Relaxed structures from a DFT study of these cases:
- the reaction Hf* + 4 Cl* + HCOOH(g) → Hf vacancy + HfCl3(HCOO)(g) + HCl(g) at a top Hf atom (originally bonded to 4 O and 3 Cl) on chlorinated monoclinic HfO2(-111), with 9.2 Cl per nm²
- the reaction Hf* + 4 Cl* → Hf vacancy + HfCl4(g) at a top Hf atom (originally bonded to 4 O and 3 Cl) on chlorinated monoclinic HfO2(-111), with 9.2 Cl per nm²
- the reaction Hf* + Cl* + HCOOH(g) → Hf(HCOO)* + HCl(g) at a top Hf atom (originally bonded to 4 O and 3 Cl) on chlorinated monoclinic HfO2(-111), with 9.2 Cl per nm²
- the reaction Hf(HCOO)* + 3 Cl* → Hf vacancy + HfCl3(HCOO)(g) at a top Hf atom (originally bonded to 4 O and 3 Cl) on chlorinated monoclinic HfO2(-111), with 9.2 Cl per nm²
- a top Hf atom (originally bonded to 4 O and 3 Cl) carrying 1 HCOO (the surface has 1 Cl fewer) on chlorinated monoclinic HfO2(-111), with 9.2 Cl per nm²

They can include metastable forms and reference structures, such as a clean host or a free molecule. Learned potentials proposed many of the starting structures, and made any amorphous part.

A slab (1 C, 23 Cl, 1 H, 36 Hf and 62 O atoms), relaxed in r2SCAN+rVV10 with the first 42 atoms held:
123
Lattice="11.8704 0 0 -4.9449 11.0328 0 0 0 30" pbc="T T F"
Cl 4.511 2.11 6
Cl -1.092 5.788 6.001
Cl 5.171 9.465 6
Cl -0.351 2.509 6.469
Cl 5.913 6.187 6.468
Cl 0.31 9.863 6.469
Cl 7.944 3.608 6.684
Cl 2.34 7.286 6.684
Cl -3.265 10.963 6.684
Cl 7.888 0.628 6.99
Cl 2.283 4.305 6.99
Cl -3.322 7.982 6.99
O 10.39 0.469 8.192
Hf 9.594 2.335 8.177
O 4.785 4.146 8.191
Hf 3.989 6.012 8.177
O -0.821 7.824 8.192
Hf -1.616 9.69 8.177
Hf 3.752 2.41 8.281
Hf -1.853 6.087 8.281
Hf 4.413 9.765 8.281
O 4.139 0.48 8.472
O -1.466 4.158 8.473
O 4.799 7.835 8.473
Hf 6.124 0.074 8.667
Hf 0.519 3.752 8.666
Hf 6.784 7.429 8.666
O 1.78 2.051 8.759
O 8.045 5.729 8.76
O 2.44 9.406 8.759
Hf 0.452 0.42 8.874
Hf 6.717 4.098 8.874
Hf 1.112 7.775 8.874
O 5.896 2.092 9.122
O 0.29 5.77 9.121
O 6.556 9.447 9.121
O -0.585 2.196 9.509
O 5.681 5.873 9.509
O 0.076 9.551 9.509
O 8.383 2.891 9.671
O 2.777 6.569 9.671
O -2.828 10.246 9.671
O 3.763 2.923 10.388
O -1.844 6.605 10.378
O 4.422 10.278 10.392
O 6.626 0.192 10.748
O 1.017 3.865 10.744
O 7.283 7.551 10.748
O 0.229 0.29 10.986
O 6.491 3.964 10.988
O 0.888 7.648 10.983
Hf 5.442 2.035 11.287
Hf -0.168 5.71 11.275
Hf 6.1 9.387 11.284
O 4.192 0.412 11.446
O -1.416 4.084 11.446
O 4.856 7.762 11.442
Hf -0.274 2.316 11.622
Hf 5.991 5.998 11.638
Hf 0.386 9.672 11.624
Hf 8.526 3.475 11.666
Hf 2.926 7.162 11.663
Hf -2.681 10.838 11.663
O 9.674 1.686 11.83
O -1.538 9.051 11.833
O 4.069 5.368 11.851
Hf 8.429 0.059 11.984
Hf 2.824 3.74 11.974
Hf -2.782 7.418 11.969
O 1.755 1.825 12.294
O 8.021 5.5 12.273
O 2.415 9.177 12.29
O 7.239 1.902 12.522
O 1.633 5.59 12.494
O -3.97 9.274 12.511
O 4.498 2.845 12.892
O -1.121 6.507 12.867
O 5.145 10.17 12.898
O -0.116 2.912 13.643
O 0.536 10.276 13.642
O 6.132 6.563 13.673
O 3.264 7.262 13.737
O 8.839 3.578 13.751
O -2.357 10.959 13.751
O 2.393 3.702 14.136
O -3.222 7.364 14.13
O 3.031 11.023 14.154
Hf 1.542 1.687 14.41
Hf 7.814 5.359 14.397
O 0.837 7.433 14.425
Hf 2.204 9.023 14.401
O 0.206 0.07 14.498
O 6.463 3.729 14.517
Hf 2.111 5.728 14.539
Hf 7.729 2.017 14.576
Hf -3.475 9.389 14.556
O 9.719 1.608 14.796
O -1.494 8.989 14.815
Hf 4.489 3.382 14.999
O 4.078 5.328 14.978
Hf -1.114 7.052 14.969
Hf 5.151 10.708 14.996
O 3.453 1.647 15.14
Hf -1.36 3.438 15.136
O -2.138 5.303 15.11
Hf -0.696 10.811 15.138
Hf 4.911 7.122 15.217
O 4.082 8.968 15.197
Cl 0.381 5.134 16.234
Cl 6.674 8.842 16.246
Cl 5.973 1.475 16.278
O 2.607 6.96 16.298
Cl 0.318 2.167 16.606
Cl 6.778 5.847 16.58
Cl 0.992 9.516 16.602
Cl 8.624 3.209 16.827
Cl -2.606 10.616 16.82
Cl 3.783 3.694 17.337
Cl -1.747 7.342 17.293
Cl 4.47 11.02 17.303
C 3.243 6.987 17.414
O 4.467 7.17 17.417
H 2.679 6.873 18.343

A slab (1 C, 23 Cl, 1 H, 36 Hf and 62 O atoms), relaxed in r2SCAN+rVV10 with the first 42 atoms held:
123
Lattice="11.8704 0 0 -4.9449 11.0328 0 0 0 30" pbc="T T F"
Cl 4.511 2.11 6
Cl -1.092 5.788 6.001
Cl 5.171 9.465 6
Cl -0.351 2.509 6.469
Cl 5.913 6.187 6.468
Cl 0.31 9.863 6.469
Cl 7.944 3.608 6.684
Cl 2.34 7.286 6.684
Cl -3.265 10.963 6.684
Cl 7.888 0.628 6.99
Cl 2.283 4.305 6.99
Cl -3.322 7.982 6.99
O 10.39 0.469 8.192
Hf 9.594 2.335 8.177
O 4.785 4.146 8.191
Hf 3.989 6.012 8.177
O -0.821 7.824 8.192
Hf -1.616 9.69 8.177
Hf 3.752 2.41 8.281
Hf -1.853 6.087 8.281
Hf 4.413 9.765 8.281
O 4.139 0.48 8.472
O -1.466 4.158 8.473
O 4.799 7.835 8.473
Hf 6.124 0.074 8.667
Hf 0.519 3.752 8.666
Hf 6.784 7.429 8.666
O 1.78 2.051 8.759
O 8.045 5.729 8.76
O 2.44 9.406 8.759
Hf 0.452 0.42 8.874
Hf 6.717 4.098 8.874
Hf 1.112 7.775 8.874
O 5.896 2.092 9.122
O 0.29 5.77 9.121
O 6.556 9.447 9.121
O -0.585 2.196 9.509
O 5.681 5.873 9.509
O 0.076 9.551 9.509
O 8.383 2.891 9.671
O 2.777 6.569 9.671
O -2.828 10.246 9.671
O 3.759 2.925 10.389
O -1.839 6.602 10.382
O 4.419 10.275 10.381
O 6.624 0.186 10.746
O 1.019 3.869 10.748
O 7.283 7.551 10.744
O 0.229 0.29 10.985
O 6.488 3.964 10.988
O 0.891 7.646 10.987
Hf 5.435 2.035 11.284
Hf -0.162 5.709 11.28
Hf 6.108 9.38 11.267
O 4.192 0.407 11.45
O -1.414 4.086 11.444
O 4.851 7.764 11.444
Hf -0.274 2.316 11.622
Hf 5.983 6.002 11.645
Hf 0.387 9.669 11.626
Hf 8.527 3.476 11.657
Hf 2.923 7.158 11.679
Hf -2.683 10.836 11.669
O 9.672 1.684 11.826
O 4.065 5.369 11.844
O -1.537 9.048 11.832
Hf 8.422 0.056 11.966
Hf 2.823 3.741 11.982
Hf -2.782 7.421 11.967
O 1.757 1.825 12.292
O 8.019 5.501 12.263
O 2.413 9.175 12.305
O 7.238 1.901 12.506
O 1.638 5.593 12.512
O -3.976 9.269 12.509
O 4.492 2.833 12.889
O -1.113 6.513 12.875
O 5.153 10.176 12.866
O -0.124 2.905 13.639
O 8.845 3.578 13.738
O 6.121 6.573 13.675
O 0.535 10.269 13.651
O 3.266 7.28 13.775
O -2.37 10.944 13.755
O -3.227 7.354 14.115
O 3.039 11.025 14.142
O 2.391 3.693 14.152
Hf 1.553 1.686 14.408
Hf 7.807 5.359 14.371
Hf 2.217 9.026 14.428
O 0.207 0.069 14.492
Hf 7.727 2.024 14.55
O 6.471 3.725 14.503
O 0.857 7.428 14.475
Hf 2.143 5.721 14.574
Hf -3.505 9.365 14.572
O 9.711 1.61 14.807
O -1.51 8.976 14.816
O 4.127 5.317 14.888
Hf 5.172 10.719 14.916
Hf 4.498 3.376 15.002
Hf -1.117 7.041 14.964
Hf -1.359 3.443 15.137
O -2.157 5.297 15.108
Hf -0.706 10.79 15.129
O 3.452 1.627 15.159
O 4.119 9.006 15.201
Hf 4.934 7.139 15.278
O 6.669 8.794 15.745
Cl 6.004 1.439 16.248
Cl 0.341 5.17 16.235
Cl 0.385 2.229 16.588
Cl 6.772 5.812 16.566
Cl 0.936 9.509 16.618
Cl 8.641 3.172 16.841
Cl 2.839 6.909 16.78
Cl -2.727 10.569 16.795
C 6.381 8.706 17.059
Cl 3.898 3.661 17.333
Cl -1.902 7.345 17.262
Cl 4.945 11.02 17.323
O 5.443 8.001 17.374
H 7.058 9.207 17.749

A slab (1 C, 23 Cl, 1 H, 36 Hf and 62 O atoms), relaxed in r2SCAN+rVV10 with the first 42 atoms held:
123
Lattice="11.8704 0 0 -4.9449 11.0328 0 0 0 30" pbc="T T F"
Cl 4.511 2.11 6
Cl -1.092 5.788 6.001
Cl 5.171 9.465 6
Cl -0.351 2.509 6.469
Cl 5.913 6.187 6.468
Cl 0.31 9.863 6.469
Cl 7.944 3.608 6.684
Cl 2.34 7.286 6.684
Cl -3.265 10.963 6.684
Cl 7.888 0.628 6.99
Cl 2.283 4.305 6.99
Cl -3.322 7.982 6.99
O 10.39 0.469 8.192
Hf 9.594 2.335 8.177
O 4.785 4.146 8.191
Hf 3.989 6.012 8.177
O -0.821 7.824 8.192
Hf -1.616 9.69 8.177
Hf 3.752 2.41 8.281
Hf -1.853 6.087 8.281
Hf 4.413 9.765 8.281
O 4.139 0.48 8.472
O -1.466 4.158 8.473
O 4.799 7.835 8.473
Hf 6.124 0.074 8.667
Hf 0.519 3.752 8.666
Hf 6.784 7.429 8.666
O 1.78 2.051 8.759
O 8.045 5.729 8.76
O 2.44 9.406 8.759
Hf 0.452 0.42 8.874
Hf 6.717 4.098 8.874
Hf 1.112 7.775 8.874
O 5.896 2.092 9.122
O 0.29 5.77 9.121
O 6.556 9.447 9.121
O -0.585 2.196 9.509
O 5.681 5.873 9.509
O 0.076 9.551 9.509
O 8.383 2.891 9.671
O 2.777 6.569 9.671
O -2.828 10.246 9.671
O 3.761 2.921 10.39
O -1.842 6.605 10.375
O 4.419 10.277 10.391
O 1.018 3.865 10.744
O 7.281 7.552 10.748
O 6.629 0.185 10.75
O 0.231 0.295 10.982
O 6.491 3.962 10.989
O 0.893 7.649 10.987
Hf 5.443 2.031 11.283
Hf -0.165 5.711 11.274
Hf 6.099 9.389 11.281
O -1.415 4.087 11.446
O 4.85 7.767 11.445
O 4.198 0.41 11.45
Hf -0.276 2.315 11.62
Hf 5.983 6.001 11.641
Hf 0.396 9.668 11.634
Hf 8.528 3.474 11.659
Hf 2.924 7.16 11.678
Hf -2.677 10.843 11.659
O 9.67 1.689 11.832
O 4.065 5.365 11.849
O -1.535 9.055 11.83
Hf 8.43 0.05 11.99
Hf 2.823 3.739 11.976
Hf -2.783 7.427 11.958
O 1.752 1.829 12.297
O 8.021 5.5 12.27
O 2.424 9.169 12.319
O 7.235 1.898 12.523
O 1.629 5.583 12.502
O -3.966 9.283 12.503
O 4.499 2.835 12.89
O -1.12 6.52 12.861
O 5.168 10.204 12.884
O -0.122 2.91 13.645
O 0.551 10.265 13.649
O 8.839 3.572 13.739
O 6.107 6.562 13.661
O -2.357 10.968 13.746
O 3.26 7.246 13.762
O 2.393 3.697 14.149
O -3.233 7.365 14.109
O 3.048 11.016 14.162
Hf 1.548 1.688 14.414
Hf 7.82 5.357 14.372
O 0.838 7.427 14.426
Hf 2.221 9.007 14.449
O 0.212 0.07 14.508
O 6.468 3.745 14.533
Hf -3.469 9.387 14.547
Hf 7.729 2.016 14.562
Hf 2.122 5.722 14.555
O 9.706 1.624 14.844
O -1.496 8.987 14.795
Hf -1.114 7.054 14.948
Hf 4.5 3.37 14.991
O 4.102 5.308 14.966
Hf 5.168 10.721 14.991
Hf -1.357 3.446 15.13
O -2.132 5.305 15.064
O 4.17 8.963 15.122
Hf -0.696 10.813 15.127
O 3.445 1.649 15.168
Hf 4.937 7.102 15.268
O 6.835 5.932 16.126
Cl 6.008 1.431 16.24
Cl 0.353 5.147 16.235
Cl 6.716 8.815 16.26
Cl 0.322 2.182 16.61
Cl 0.885 9.521 16.617
Cl 2.72 7.069 16.693
Cl 8.562 3.312 16.815
Cl -2.614 10.613 16.809
Cl -1.913 7.306 17.249
C 6.379 5.997 17.334
Cl 4.474 10.999 17.299
Cl 4.05 3.668 17.374
O 5.352 6.654 17.504
H 6.925 5.493 18.134

A slab (1 C, 23 Cl, 1 H, 36 Hf and 62 O atoms), relaxed in r2SCAN+rVV10 with the first 42 atoms held:
123
Lattice="11.8704 0 0 -4.9449 11.0328 0 0 0 30" pbc="T T F"
Cl 4.511 2.11 6
Cl -1.092 5.788 6.001
Cl 5.171 9.465 6
Cl -0.351 2.509 6.469
Cl 5.913 6.187 6.468
Cl 0.31 9.863 6.469
Cl 7.944 3.608 6.684
Cl 2.34 7.286 6.684
Cl -3.265 10.963 6.684
Cl 7.888 0.628 6.99
Cl 2.283 4.305 6.99
Cl -3.322 7.982 6.99
O 10.39 0.469 8.192
Hf 9.594 2.335 8.177
O 4.785 4.146 8.191
Hf 3.989 6.012 8.177
O -0.821 7.824 8.192
Hf -1.616 9.69 8.177
Hf 3.752 2.41 8.281
Hf -1.853 6.087 8.281
Hf 4.413 9.765 8.281
O 4.139 0.48 8.472
O -1.466 4.158 8.473
O 4.799 7.835 8.473
Hf 6.124 0.074 8.667
Hf 0.519 3.752 8.666
Hf 6.784 7.429 8.666
O 1.78 2.051 8.759
O 8.045 5.729 8.76
O 2.44 9.406 8.759
Hf 0.452 0.42 8.874
Hf 6.717 4.098 8.874
Hf 1.112 7.775 8.874
O 5.896 2.092 9.122
O 0.29 5.77 9.121
O 6.556 9.447 9.121
O -0.585 2.196 9.509
O 5.681 5.873 9.509
O 0.076 9.551 9.509
O 8.383 2.891 9.671
O 2.777 6.569 9.671
O -2.828 10.246 9.671
O 3.759 2.928 10.374
O -1.865 6.608 10.384
O 4.443 10.272 10.416
O 6.637 0.188 10.746
O 1.003 3.854 10.733
O 7.273 7.555 10.754
O 0.234 0.285 10.999
O 6.493 3.966 10.967
O 0.887 7.654 10.998
Hf 5.453 2.014 11.231
Hf -0.174 5.713 11.29
Hf 6.103 9.367 11.299
O 4.837 7.752 11.432
O 4.21 0.414 11.472
O -1.413 4.081 11.483
Hf 5.965 5.974 11.541
Hf -0.27 2.3 11.631
Hf 0.4 9.66 11.644
Hf 8.533 3.456 11.668
Hf -2.678 10.845 11.683
O 9.669 1.671 11.835
O 4.065 5.359 11.845
Hf 2.894 7.15 11.761
O -1.543 9.071 11.818
Hf 8.408 0.061 11.989
Hf 2.767 3.785 11.953
Hf -2.769 7.459 11.982
O 1.774 1.845 12.311
O 7.974 5.506 12.306
O 2.449 9.177 12.308
O 7.24 1.943 12.494
O 1.584 5.582 12.48
O -3.953 9.298 12.548
O 4.5 2.849 12.812
O -1.134 6.562 12.869
O 5.166 10.139 12.955
O -0.172 2.725 13.644
O 0.512 10.108 13.645
O 8.902 3.593 13.767
O 3.042 7.219 13.845
O -2.329 11.018 13.792
Cl 5.815 6.705 13.947
O 2.532 3.786 14.101
O -3.206 7.341 14.141
O 3.075 11.027 14.104
Hf 1.5 1.697 14.44
Hf 7.88 5.342 14.365
Hf 2.195 9.013 14.457
O 0.229 0.079 14.644
Hf 7.65 2.006 14.625
O 6.505 3.868 14.552
Hf -3.419 9.38 14.648
Hf 1.9 5.707 14.734
Hf 4.571 3.167 14.757
O -0.004 5.084 14.826
O 0.842 7.522 14.882
O -1.467 8.97 14.916
Hf 5.142 10.683 14.944
O 5.733 1.466 15.048
O 9.71 1.572 15.028
Hf -1.128 6.944 15.023
Hf -1.335 3.548 15.13
Hf -0.665 10.924 15.138
O 3.31 1.741 15.421
O 9.486 5.303 15.503
O 3.818 9.229 15.746
Cl 4.18 5.121 16.201
Cl 6.691 8.602 16.156
Cl 0.438 2.59 16.635
Cl 1.048 10.02 16.692
Cl 8.21 3.028 16.871
O 1.482 5.602 16.889
Cl -2.603 10.563 16.868
O 2.545 7.468 17.319
Cl -1.208 7.223 17.43
Cl 10.112 0.035 17.624
C 1.798 6.503 17.681
Hf 3.891 8.952 17.797
H 1.446 6.467 18.715
Cl 5.311 7.483 18.892
Cl 2.654 9.747 19.6

A slab (1 C, 23 Cl, 1 H, 36 Hf and 62 O atoms), relaxed in r2SCAN+rVV10 with the first 42 atoms held:
123
Lattice="11.8704 0 0 -4.9449 11.0328 0 0 0 30" pbc="T T F"
Cl 4.511 2.11 6
Cl -1.092 5.788 6.001
Cl 5.171 9.465 6
Cl -0.351 2.509 6.469
Cl 5.913 6.187 6.468
Cl 0.31 9.863 6.469
Cl 7.944 3.608 6.684
Cl 2.34 7.286 6.684
Cl -3.265 10.963 6.684
Cl 7.888 0.628 6.99
Cl 2.283 4.305 6.99
Cl -3.322 7.982 6.99
O 10.39 0.469 8.192
Hf 9.594 2.335 8.177
O 4.785 4.146 8.191
Hf 3.989 6.012 8.177
O -0.821 7.824 8.192
Hf -1.616 9.69 8.177
Hf 3.752 2.41 8.281
Hf -1.853 6.087 8.281
Hf 4.413 9.765 8.281
O 4.139 0.48 8.472
O -1.466 4.158 8.473
O 4.799 7.835 8.473
Hf 6.124 0.074 8.667
Hf 0.519 3.752 8.666
Hf 6.784 7.429 8.666
O 1.78 2.051 8.759
O 8.045 5.729 8.76
O 2.44 9.406 8.759
Hf 0.452 0.42 8.874
Hf 6.717 4.098 8.874
Hf 1.112 7.775 8.874
O 5.896 2.092 9.122
O 0.29 5.77 9.121
O 6.556 9.447 9.121
O -0.585 2.196 9.509
O 5.681 5.873 9.509
O 0.076 9.551 9.509
O 8.383 2.891 9.671
O 2.777 6.569 9.671
O -2.828 10.246 9.671
O 3.759 2.928 10.374
O -1.865 6.609 10.383
O 4.443 10.272 10.417
O 6.637 0.188 10.746
O 1.003 3.854 10.733
O 7.273 7.555 10.754
O 0.234 0.286 10.999
O 6.493 3.966 10.967
O 0.887 7.654 10.998
Hf 5.453 2.014 11.231
Hf -0.174 5.713 11.29
Hf 6.102 9.367 11.3
O 4.837 7.752 11.433
O 4.21 0.414 11.472
O -1.412 4.081 11.484
Hf 5.965 5.974 11.541
Hf -0.27 2.3 11.63
Hf 0.4 9.66 11.644
Hf 8.532 3.455 11.668
Hf -2.678 10.846 11.683
O 9.669 1.672 11.835
O 4.065 5.359 11.845
Hf 2.893 7.151 11.761
O -1.543 9.071 11.819
Hf 8.407 0.061 11.989
Hf 2.767 3.785 11.953
Hf -2.769 7.459 11.982
O 1.774 1.845 12.311
O 7.974 5.506 12.306
O 2.449 9.177 12.308
O 7.239 1.942 12.494
O 1.583 5.583 12.481
O -3.953 9.297 12.547
O 4.499 2.848 12.813
O -1.134 6.561 12.869
O 5.166 10.139 12.955
O -0.171 2.728 13.643
O 0.512 10.109 13.645
O 8.901 3.592 13.767
O 3.042 7.219 13.846
O -2.328 11.018 13.791
Cl 5.814 6.703 13.948
O 2.533 3.787 14.102
O -3.207 7.34 14.142
O 3.076 11.028 14.105
Hf 1.5 1.697 14.44
Hf 7.88 5.341 14.365
Hf 2.193 9.014 14.457
O 0.229 0.082 14.642
Hf 7.65 2.006 14.626
O 6.504 3.868 14.552
Hf -3.42 9.381 14.647
Hf 1.901 5.708 14.736
Hf 4.571 3.167 14.757
O -0.004 5.086 14.827
O 0.843 7.523 14.887
O -1.467 8.969 14.916
Hf 5.141 10.683 14.945
O 5.732 1.465 15.047
O 9.711 1.573 15.028
Hf -1.129 6.944 15.024
Hf -1.334 3.548 15.127
Hf -0.666 10.924 15.139
O 3.309 1.739 15.422
O 9.485 5.3 15.505
O 3.812 9.233 15.75
Cl 6.682 8.611 16.146
Cl 4.181 5.121 16.205
Cl 0.438 2.591 16.634
Cl 1.045 10.02 16.695
Cl 8.2 3.021 16.873
O 1.484 5.603 16.89
Cl -2.608 10.559 16.869
O 2.546 7.466 17.339
Cl -1.209 7.223 17.43
Cl 10.107 0.043 17.624
C 1.797 6.499 17.69
Hf 3.874 8.969 17.804
H 1.438 6.455 18.722
Cl 5.324 7.533 18.901
Cl 2.639 9.768 19.606

A slab (1 C, 23 Cl, 1 H, 36 Hf and 62 O atoms), relaxed in r2SCAN+rVV10 with the first 42 atoms held:
123
Lattice="11.8704 0 0 -4.9449 11.0328 0 0 0 30" pbc="T T F"
Cl 4.511 2.11 6
Cl -1.092 5.788 6.001
Cl 5.171 9.465 6
Cl -0.351 2.509 6.469
Cl 5.913 6.187 6.468
Cl 0.31 9.863 6.469
Cl 7.944 3.608 6.684
Cl 2.34 7.286 6.684
Cl -3.265 10.963 6.684
Cl 7.888 0.628 6.99
Cl 2.283 4.305 6.99
Cl -3.322 7.982 6.99
O 10.39 0.469 8.192
Hf 9.594 2.335 8.177
O 4.785 4.146 8.191
Hf 3.989 6.012 8.177
O -0.821 7.824 8.192
Hf -1.616 9.69 8.177
Hf 3.752 2.41 8.281
Hf -1.853 6.087 8.281
Hf 4.413 9.765 8.281
O 4.139 0.48 8.472
O -1.466 4.158 8.473
O 4.799 7.835 8.473
Hf 6.124 0.074 8.667
Hf 0.519 3.752 8.666
Hf 6.784 7.429 8.666
O 1.78 2.051 8.759
O 8.045 5.729 8.76
O 2.44 9.406 8.759
Hf 0.452 0.42 8.874
Hf 6.717 4.098 8.874
Hf 1.112 7.775 8.874
O 5.896 2.092 9.122
O 0.29 5.77 9.121
O 6.556 9.447 9.121
O -0.585 2.196 9.509
O 5.681 5.873 9.509
O 0.076 9.551 9.509
O 8.383 2.891 9.671
O 2.777 6.569 9.671
O -2.828 10.246 9.671
O 3.773 2.918 10.354
O -1.876 6.606 10.407
O 4.447 10.29 10.414
O 6.642 0.192 10.741
O 0.994 3.86 10.727
O 7.283 7.557 10.761
O 0.227 0.275 10.996
O 6.497 3.973 10.975
O 0.888 7.656 10.996
Hf 5.476 1.998 11.223
Hf -0.203 5.719 11.279
Hf 6.111 9.374 11.301
O 4.836 7.763 11.376
O 4.213 0.407 11.46
O -1.428 4.088 11.481
Hf -0.283 2.298 11.62
Hf 5.976 5.982 11.561
Hf 8.514 3.494 11.715
Hf 2.917 7.188 11.713
Hf 0.398 9.658 11.652
Hf -2.672 10.828 11.677
O -1.541 9.051 11.837
O 9.664 1.694 11.862
Hf 2.778 3.762 11.898
O 4.065 5.361 11.867
Hf 8.417 0.066 11.99
Hf -2.782 7.427 12.037
O 1.765 1.825 12.278
O 2.458 9.199 12.292
O 7.934 5.538 12.382
O 7.234 1.939 12.503
O 1.577 5.581 12.456
O -3.942 9.287 12.565
O 4.492 2.818 12.787
O -1.111 6.538 12.909
O 5.162 10.146 12.944
O -0.147 2.796 13.621
O 0.533 10.116 13.643
O 8.846 3.62 13.811
O 3.054 7.24 13.765
O -2.311 11.017 13.788
Cl 5.815 6.858 13.931
O 2.513 3.739 14.009
O 3.093 11.029 14.142
O -3.192 7.367 14.22
Hf 1.51 1.708 14.413
O 6.436 3.893 14.549
Hf 1.898 5.706 14.51
Hf 2.24 9.015 14.469
O 0.231 0.092 14.612
Hf 7.646 2.025 14.626
Hf 7.817 5.397 14.566
Hf -3.368 9.406 14.646
Hf 4.541 3.176 14.716
O 0.909 7.512 14.929
O -1.425 8.98 14.926
Hf 5.134 10.705 14.95
O 5.722 1.496 15.029
O 9.728 1.604 14.987
O 0.098 5.099 15.026
Hf -1.32 3.548 15.114
Hf -1.08 6.956 15.092
Hf -0.622 10.937 15.146
O 3.304 1.748 15.406
O -2.297 5.299 15.478
O 3.926 9.049 15.658
Cl 3.712 5.057 16.223
Cl 6.77 8.848 16.35
O 7.018 5.904 16.453
Cl 0.43 2.548 16.632
Cl 1.117 10.069 16.667
Cl 8.208 3.018 16.875
Cl -2.526 10.584 16.882
Cl 9.679 0.019 17.502
Cl -1.191 7.207 17.47
C 6.482 5.982 17.572
Hf 4.462 8.518 17.636
O 5.54 6.774 17.858
Cl 2.424 7.453 18.003
H 6.832 5.321 18.374
Cl 4.875 8.989 19.901

A molecule (1 C, 3 Cl, 1 H, 1 Hf and 2 O atoms), relaxed in r2SCAN+rVV10:
8
pbc="F F F"
Hf 0.222 -0.741 0.494
Cl 1.839 -1.931 -0.64
Cl -1.693 -1.96 0.906
Cl 1.142 -0.457 2.607
O 0.12 1.395 0.294
C -0.391 1.308 -0.872
O -0.598 0.168 -1.36
H -0.64 2.218 -1.428
